Relaxed surfaces of Ca6NiGe5 (P21/m)

Miller indices refer to the conventional cell with roughly a = 8.8 Å, b = 12.2 Å, c = 5.8 Å, beta = 112.5°. A slab's termination, or an adsorbate's site, needn't be the most stable one. Unless it was free, the lattice is the bulk crystal's, which may come from another functional.

A (001) slab (24 Ca, 20 Ge and 4 Ni atoms), relaxed in RPBE:
48
Lattice="9.1504 0 0 0 12.6172 0 0 0 23.5851" pbc="T T F"
Ca 2.243 3.154 7.652
Ca 6.831 3.154 7.674
Ca 2.287 7.401 7.708
Ca 6.784 7.378 7.695
Ca 2.287 11.525 7.708
Ca 6.784 11.548 7.695
Ge 4.533 1.08 8.185
Ge 4.533 5.228 8.185
Ge 9.119 9.463 8.211
Ge 9.11 1.057 8.407
Ge 9.11 5.251 8.407
Ni 4.526 9.463 8.783
Ni 9.104 3.154 9.523
Ge 4.531 3.154 9.836
Ge 4.53 7.362 9.841
Ge 4.53 11.564 9.841
Ge 9.118 7.421 9.902
Ge 9.118 11.504 9.902
Ca 2.263 1.057 10.542
Ca 2.263 5.251 10.542
Ca 6.796 1.043 10.571
Ca 6.796 5.265 10.571
Ca 6.83 9.463 10.606
Ca 2.244 9.463 10.725
Ca 9.083 3.154 12.86
Ca 4.497 3.154 12.979
Ca 4.53 7.352 13.014
Ca 9.064 7.366 13.043
Ca 4.53 11.574 13.014
Ca 9.064 11.56 13.043
Ge 2.209 1.113 13.683
Ge 6.796 1.053 13.744
Ge 2.209 5.196 13.683
Ge 6.796 5.255 13.744
Ge 6.795 9.463 13.749
Ni 2.223 9.463 14.062
Ni 6.8 3.154 14.802
Ge 2.217 7.366 15.178
Ge 2.217 11.56 15.178
Ge 2.207 3.154 15.374
Ge 6.793 7.389 15.4
Ge 6.793 11.537 15.4
Ca 4.542 1.07 15.89
Ca 9.04 1.092 15.877
Ca 4.542 5.239 15.89
Ca 9.04 5.217 15.877
Ca 4.496 9.463 15.911
Ca 9.084 9.463 15.933

A (001) slab with N added as an adsorbate (24 Ca, 20 Ge, 1 N and 4 Ni atoms), relaxed in RPBE with the first 24 atoms held:
49
Lattice="9.1504 0 0 0 12.6172 0 0 0 23.5851" pbc="T T F"
Ca 2.243 3.154 6.402
Ca 6.831 3.154 6.424
Ca 6.784 7.378 6.445
Ca 6.784 11.548 6.445
Ca 2.287 7.401 6.458
Ca 2.287 11.525 6.458
Ge 4.533 1.08 6.935
Ge 4.533 5.228 6.935
Ge 9.119 9.463 6.961
Ge 9.11 1.057 7.157
Ge 9.11 5.251 7.157
Ni 4.526 9.463 7.533
Ni 9.104 3.154 8.273
Ge 4.531 3.154 8.586
Ge 4.53 7.362 8.591
Ge 4.53 11.564 8.591
Ge 9.118 7.421 8.652
Ge 9.118 11.504 8.652
Ca 6.796 1.043 9.321
Ca 2.263 1.057 9.292
Ca 2.263 5.251 9.292
Ca 6.796 5.265 9.321
Ca 6.83 9.463 9.356
Ca 2.244 9.463 9.475
Ca 9.059 3.17 11.653
Ca 4.513 11.587 11.723
Ca 4.536 3.17 11.764
Ca 4.486 7.377 11.793
Ca 9.127 7.395 11.822
Ca 9.089 11.581 11.754
Ge 6.793 1.017 12.404
Ge 2.206 1.16 12.442
Ge 6.804 9.532 12.429
Ge 2.213 5.213 12.497
Ge 6.803 5.311 12.601
Ni 2.229 9.473 12.82
Ni 6.789 2.964 13.8
Ge 2.224 11.589 13.921
Ge 2.233 7.391 13.988
Ge 6.806 7.522 14.085
Ge 6.799 11.566 14.096
Ge 2.216 3.181 14.159
Ca 4.559 1.061 14.604
Ca 9.03 1.084 14.592
N 6.807 4.512 14.631
Ca 4.493 9.522 14.651
Ca 9.107 9.525 14.672
Ca 4.637 5.308 14.771
Ca 8.977 5.299 14.765

A (001) slab with N added as an adsorbate (24 Ca, 20 Ge, 1 N and 4 Ni atoms), relaxed in RPBE with the first 24 atoms held:
49
Lattice="9.1504 0 0 0 12.6172 0 0 0 23.5851" pbc="T T F"
Ca 2.243 3.154 6.402
Ca 6.831 3.154 6.424
Ca 6.784 7.378 6.445
Ca 6.784 11.548 6.445
Ca 2.287 7.401 6.458
Ca 2.287 11.525 6.458
Ge 4.533 1.08 6.935
Ge 4.533 5.228 6.935
Ge 9.119 9.463 6.961
Ge 9.11 1.057 7.157
Ge 9.11 5.251 7.157
Ni 4.526 9.463 7.533
Ni 9.104 3.154 8.273
Ge 4.531 3.154 8.586
Ge 4.53 7.362 8.591
Ge 4.53 11.564 8.591
Ge 9.118 7.421 8.652
Ge 9.118 11.504 8.652
Ca 6.796 1.043 9.321
Ca 2.263 1.057 9.292
Ca 2.263 5.251 9.292
Ca 6.796 5.265 9.321
Ca 6.83 9.463 9.356
Ca 2.244 9.463 9.475
Ca 9.089 3.154 11.578
Ca 4.508 3.154 11.782
Ca 4.528 7.289 11.815
Ca 9.082 7.374 11.796
Ca 4.528 11.636 11.814
Ca 9.082 11.551 11.795
Ge 6.825 1.118 12.447
Ge 6.824 5.191 12.446
Ge 2.196 1.112 12.458
Ge 2.196 5.196 12.458
Ge 6.775 9.463 12.501
Ni 2.209 9.462 12.88
Ni 6.705 3.155 13.835
Ge 2.206 7.348 13.972
Ge 2.206 11.576 13.971
Ge 2.091 3.156 14.071
Ge 6.792 7.334 14.145
Ge 6.792 11.591 14.144
Ca 8.994 1.118 14.627
Ca 8.993 5.19 14.627
Ca 4.503 9.463 14.673
Ca 9.067 9.463 14.702
Ca 4.543 1.228 14.865
Ca 4.544 5.082 14.865
N 5.671 3.155 15.241
